Relaxed structures from a DFT study of a single Ru adatom at a B step (with a triangular microfacet), with W in every third site of its edge, of Ru(0001)

They can include metastable forms and reference structures, such as a clean host or a free molecule. Learned potentials proposed many of the starting structures, and made any amorphous part.

A clean slab (Ru107W, net moment 2.6 μB), relaxed in r2SCAN+rVV10 with the first 54 atoms held:
108
Lattice="8.0898 0 0 0 19.1606 0 0 0 24.7" pbc="T T F"
Ru 1.348 0.453 2
Ru 4.045 0.453 2
Ru 6.742 0.453 2
Ru 1.348 11.552 2.346
Ru 4.045 11.552 2.346
Ru 6.742 11.552 2.346
Ru 0 2.73 2.518
Ru 2.697 2.73 2.518
Ru 5.393 2.73 2.518
Ru 0 13.829 2.864
Ru 2.697 13.829 2.864
Ru 5.393 13.829 2.864
Ru 1.348 5.007 3.037
Ru 4.045 5.007 3.037
Ru 6.742 5.007 3.037
Ru 1.348 16.106 3.382
Ru 4.045 16.106 3.382
Ru 6.742 16.106 3.382
Ru 0 7.284 3.555
Ru 2.697 7.284 3.555
Ru 5.393 7.284 3.555
Ru 0 18.383 3.901
Ru 2.697 18.383 3.901
Ru 5.393 18.383 3.901
Ru 1.348 9.561 4.074
Ru 4.045 9.561 4.074
Ru 6.742 9.561 4.074
Ru 1.348 1.499 4.419
Ru 4.045 1.499 4.419
Ru 6.742 1.499 4.419
Ru 0 11.838 4.592
Ru 2.697 11.838 4.592
Ru 5.393 11.838 4.592
Ru 0 3.776 4.937
Ru 2.697 3.776 4.937
Ru 5.393 3.776 4.937
Ru 1.348 14.116 5.11
Ru 4.045 14.116 5.11
Ru 6.742 14.116 5.11
Ru 1.348 6.053 5.456
Ru 4.045 6.053 5.456
Ru 6.742 6.053 5.456
Ru 0 16.393 5.629
Ru 2.697 16.393 5.629
Ru 5.393 16.393 5.629
Ru 0 8.33 5.974
Ru 2.697 8.33 5.974
Ru 5.393 8.33 5.974
Ru 1.348 18.67 6.147
Ru 4.045 18.67 6.147
Ru 6.742 18.67 6.147
Ru 1.348 10.608 6.493
Ru 4.045 10.608 6.493
Ru 6.742 10.608 6.493
Ru 0 1.807 6.668
Ru 2.697 1.805 6.666
Ru 5.394 1.807 6.668
Ru 0.001 12.89 7.001
Ru 2.697 12.895 7.009
Ru 5.392 12.89 7.001
Ru 1.349 4.068 7.19
Ru 4.045 4.068 7.19
Ru 6.742 4.072 7.191
Ru 1.355 15.182 7.528
Ru 4.038 15.182 7.528
Ru 6.742 15.176 7.532
Ru 0 6.342 7.693
Ru 2.697 6.345 7.696
Ru 5.393 6.342 7.693
Ru 2.697 17.446 8.038
Ru 5.395 17.447 8.037
Ru 8.088 17.447 8.037
Ru 1.348 8.62 8.224
Ru 4.045 8.62 8.224
Ru 6.742 8.619 8.227
Ru 1.349 0.56 8.561
Ru 4.045 0.56 8.561
Ru 6.742 0.56 8.561
Ru 2.697 10.891 8.75
Ru 0.001 10.887 8.755
Ru 5.392 10.887 8.755
Ru 0.001 2.87 9.089
Ru 2.697 2.867 9.087
Ru 5.392 2.87 9.089
Ru 1.34 13.214 9.301
Ru 4.053 13.214 9.301
Ru 6.742 13.214 9.296
Ru 1.346 5.125 9.531
Ru 4.047 5.125 9.531
Ru 6.742 5.133 9.533
Ru 2.697 15.456 9.708
Ru 5.397 15.454 9.705
Ru 8.085 15.454 9.705
Ru 0.002 7.388 10.047
Ru 2.697 7.396 10.044
Ru 5.391 7.388 10.047
Ru 1.349 17.773 10.209
Ru 4.044 17.773 10.209
Ru 6.742 17.776 10.211
Ru 1.339 9.66 10.571
Ru 4.054 9.66 10.571
Ru 6.742 9.677 10.577
Ru 0 0.773 10.683
Ru 2.697 0.771 10.685
Ru 5.393 0.773 10.683
W 2.697 11.887 10.994
Ru 5.404 11.854 11.056
Ru 8.079 11.854 11.056

A clean slab (Ru107W), relaxed in PBEsol with the first 54 atoms held:
108
Lattice="8.0733 0 0 0 19.1215 0 0 0 24.6496" pbc="T T F"
Ru 1.346 0.452 1.996
Ru 4.037 0.452 1.996
Ru 6.728 0.452 1.996
Ru 1.346 11.528 2.341
Ru 4.037 11.528 2.341
Ru 6.728 11.528 2.341
Ru 0 2.725 2.513
Ru 2.691 2.725 2.513
Ru 5.382 2.725 2.513
Ru 0 13.8 2.858
Ru 2.691 13.8 2.858
Ru 5.382 13.8 2.858
Ru 1.346 4.997 3.03
Ru 4.037 4.997 3.03
Ru 6.728 4.997 3.03
Ru 1.346 16.073 3.375
Ru 4.037 16.073 3.375
Ru 6.728 16.073 3.375
Ru 0 7.269 3.548
Ru 2.691 7.269 3.548
Ru 5.382 7.269 3.548
Ru 0 18.345 3.893
Ru 2.691 18.345 3.893
Ru 5.382 18.345 3.893
Ru 1.346 9.542 4.065
Ru 4.037 9.542 4.065
Ru 6.728 9.542 4.065
Ru 1.346 1.496 4.41
Ru 4.037 1.496 4.41
Ru 6.728 1.496 4.41
Ru 0 11.814 4.582
Ru 2.691 11.814 4.582
Ru 5.382 11.814 4.582
Ru 0 3.769 4.927
Ru 2.691 3.769 4.927
Ru 5.382 3.769 4.927
Ru 1.346 14.087 5.1
Ru 4.037 14.087 5.1
Ru 6.728 14.087 5.1
Ru 1.346 6.041 5.445
Ru 4.037 6.041 5.445
Ru 6.728 6.041 5.445
Ru 0 16.359 5.617
Ru 2.691 16.359 5.617
Ru 5.382 16.359 5.617
Ru 0 8.313 5.962
Ru 2.691 8.313 5.962
Ru 5.382 8.313 5.962
Ru 1.346 18.632 6.134
Ru 4.037 18.632 6.134
Ru 6.728 18.632 6.134
Ru 1.346 10.586 6.479
Ru 4.037 10.586 6.479
Ru 6.728 10.586 6.479
Ru 0 1.802 6.655
Ru 2.691 1.8 6.654
Ru 5.383 1.802 6.655
Ru 0.001 12.863 6.987
Ru 2.691 12.866 6.996
Ru 5.381 12.863 6.987
Ru 1.346 4.059 7.178
Ru 4.036 4.059 7.178
Ru 6.728 4.063 7.178
Ru 1.351 15.149 7.515
Ru 4.031 15.149 7.515
Ru 6.728 15.143 7.519
Ru 0 6.327 7.679
Ru 2.691 6.33 7.681
Ru 5.382 6.327 7.679
Ru 2.691 17.408 8.021
Ru 5.384 17.408 8.021
Ru 8.071 17.408 8.021
Ru 1.346 8.601 8.208
Ru 4.037 8.601 8.208
Ru 6.728 8.6 8.211
Ru 1.346 0.559 8.543
Ru 4.037 0.559 8.543
Ru 6.728 0.559 8.543
Ru 0.001 10.864 8.736
Ru 2.691 10.867 8.733
Ru 5.381 10.864 8.736
Ru 0.001 2.861 9.075
Ru 2.691 2.859 9.074
Ru 5.381 2.861 9.075
Ru 1.337 13.183 9.282
Ru 4.045 13.183 9.282
Ru 6.728 13.183 9.277
Ru 1.343 5.116 9.515
Ru 4.039 5.116 9.515
Ru 6.728 5.123 9.517
Ru 2.691 15.424 9.693
Ru 5.386 15.423 9.69
Ru 8.069 15.423 9.69
Ru 0.001 7.372 10.029
Ru 2.691 7.378 10.026
Ru 5.381 7.372 10.029
Ru 1.346 17.731 10.188
Ru 4.036 17.731 10.188
Ru 6.728 17.735 10.19
Ru 1.336 9.638 10.552
Ru 4.046 9.638 10.552
Ru 6.728 9.651 10.555
Ru 0 0.765 10.659
Ru 2.691 0.763 10.66
Ru 5.382 0.765 10.659
Ru 5.393 11.825 11.033
Ru 8.063 11.825 11.033
W 2.691 11.859 10.984

A clean slab (Ru107W), relaxed in RPBE with the first 54 atoms held:
108
Lattice="8.2032 0 0 0 19.4292 0 0 0 25.0463" pbc="T T F"
Ru 1.367 0.46 2.028
Ru 4.102 0.46 2.028
Ru 6.836 0.46 2.028
Ru 1.367 11.714 2.379
Ru 4.102 11.714 2.379
Ru 6.836 11.714 2.379
Ru 0 2.769 2.554
Ru 2.734 2.769 2.554
Ru 5.469 2.769 2.554
Ru 0 14.023 2.904
Ru 2.734 14.023 2.904
Ru 5.469 14.023 2.904
Ru 1.367 5.077 3.079
Ru 4.102 5.077 3.079
Ru 6.836 5.077 3.079
Ru 1.367 16.331 3.43
Ru 4.102 16.331 3.43
Ru 6.836 16.331 3.43
Ru 0 7.386 3.605
Ru 2.734 7.386 3.605
Ru 5.469 7.386 3.605
Ru 0 18.64 3.955
Ru 2.734 18.64 3.955
Ru 5.469 18.64 3.955
Ru 1.367 9.695 4.131
Ru 4.102 9.695 4.131
Ru 6.836 9.695 4.131
Ru 1.367 1.52 4.481
Ru 4.102 1.52 4.481
Ru 6.836 1.52 4.481
Ru 0 12.005 4.656
Ru 2.734 12.005 4.656
Ru 5.469 12.005 4.656
Ru 0 3.829 5.007
Ru 2.734 3.829 5.007
Ru 5.469 3.829 5.007
Ru 1.367 14.313 5.182
Ru 4.102 14.313 5.182
Ru 6.836 14.313 5.182
Ru 1.367 6.138 5.532
Ru 4.102 6.138 5.532
Ru 6.836 6.138 5.532
Ru 0 16.622 5.707
Ru 2.734 16.622 5.707
Ru 5.469 16.622 5.707
Ru 0 8.447 6.058
Ru 2.734 8.447 6.058
Ru 5.469 8.447 6.058
Ru 1.367 18.931 6.233
Ru 4.102 18.931 6.233
Ru 6.836 18.931 6.233
Ru 1.367 10.756 6.584
Ru 4.102 10.756 6.584
Ru 6.836 10.756 6.584
Ru 0 1.831 6.76
Ru 2.734 1.829 6.758
Ru 5.469 1.831 6.76
Ru 0.001 13.07 7.097
Ru 2.734 13.075 7.103
Ru 5.468 13.07 7.097
Ru 1.367 4.125 7.291
Ru 4.101 4.125 7.291
Ru 6.836 4.13 7.292
Ru 1.374 15.394 7.634
Ru 4.095 15.394 7.634
Ru 6.836 15.387 7.638
Ru 0 6.43 7.8
Ru 2.734 6.434 7.804
Ru 5.469 6.43 7.8
Ru 2.734 17.689 8.149
Ru 5.471 17.69 8.148
Ru 8.201 17.69 8.148
Ru 1.367 8.74 8.34
Ru 4.102 8.74 8.34
Ru 6.836 8.739 8.344
Ru 1.367 0.569 8.683
Ru 4.101 0.569 8.683
Ru 6.836 0.569 8.683
Ru 0 11.038 8.879
Ru 2.734 11.041 8.871
Ru 5.469 11.038 8.879
Ru 0.001 2.909 9.21
Ru 2.734 2.906 9.208
Ru 5.468 2.909 9.21
Ru 1.36 13.395 9.431
Ru 4.109 13.395 9.431
Ru 6.836 13.395 9.422
Ru 1.365 5.199 9.66
Ru 4.104 5.199 9.66
Ru 6.836 5.208 9.662
Ru 2.734 15.673 9.84
Ru 5.473 15.669 9.837
Ru 8.199 15.669 9.837
Ru 0.002 7.492 10.185
Ru 2.734 7.499 10.183
Ru 5.467 7.492 10.185
Ru 1.368 18.019 10.347
Ru 4.101 18.019 10.347
Ru 6.836 18.023 10.35
Ru 1.359 9.798 10.72
Ru 4.109 9.798 10.72
Ru 6.836 9.812 10.724
Ru 0 0.773 10.834
Ru 2.734 0.771 10.835
Ru 5.469 0.773 10.834
W 2.734 12.048 11.141
Ru 5.472 12.018 11.212
Ru 8.2 12.018 11.212
